Relaxed surfaces of Pa2Ni8P (Amm2)

Miller indices refer to the conventional cell with roughly a = 3.9 Å, b = 15.9 Å, c = 4.8 Å. A slab's termination, or an adsorbate's site, needn't be the most stable one. Unless it was free, the lattice is the bulk crystal's, which may come from another functional.

A (010) slab with N added as an adsorbate (1 N, 16 Ni, 2 P and 4 Pa atoms), relaxed in RPBE with the first 10 atoms held:
23
Lattice="3.9179 4.9622 0 -3.9179 4.9622 0 0 0 21.6639" pbc="T T F"
P -1.959 3.529 6.401
P 1.959 3.529 6.401
Ni -1.959 5.735 6.6
Ni 1.959 5.735 6.6
Ni 0 2.536 6.81
Ni 0 7.498 6.81
Ni -1.959 7.42 8.35
Ni 1.959 7.42 8.35
Pa 0 4.959 8.481
Pa 0 9.921 8.481
Ni -0.001 2.499 9.776
Ni 0.001 7.462 9.776
Ni -1.958 3.807 10.399
Ni 1.959 3.828 10.387
Ni -1.959 6.269 10.599
Ni 1.959 6.279 10.63
Ni 0.018 0.065 11.282
Ni -0.018 5.027 11.284
Pa 0.106 2.531 12.52
Pa -0.105 7.494 12.52
Ni -1.96 4.548 12.678
Ni 1.96 4.841 12.676
N 1.959 2.987 13.442

A (010) slab (16 Ni, 2 P and 4 Pa atoms), relaxed in RPBE with the first 10 atoms held:
22
Lattice="3.9179 4.9622 0 -3.9179 4.9622 0 0 0 21.6639" pbc="T T F"
P -1.959 3.529 6.401
P 1.959 3.529 6.401
Ni -1.959 5.735 6.6
Ni 1.959 5.735 6.6
Ni 0 2.536 6.81
Ni 0 7.498 6.81
Ni -1.959 7.42 8.35
Ni 1.959 7.42 8.35
Pa 0 4.959 8.481
Pa 0 9.921 8.481
Ni 0 2.502 9.752
Ni 0 7.464 9.752
Ni -1.959 3.846 10.41
Ni 1.959 3.846 10.411
Ni -1.959 6.333 10.718
Ni 1.959 6.333 10.718
Ni 0 0.114 11.358
Ni 0 5.076 11.359
Pa 0 2.619 12.383
Pa 0 7.582 12.384
Ni -1.959 4.527 12.744
Ni 1.959 4.531 12.743
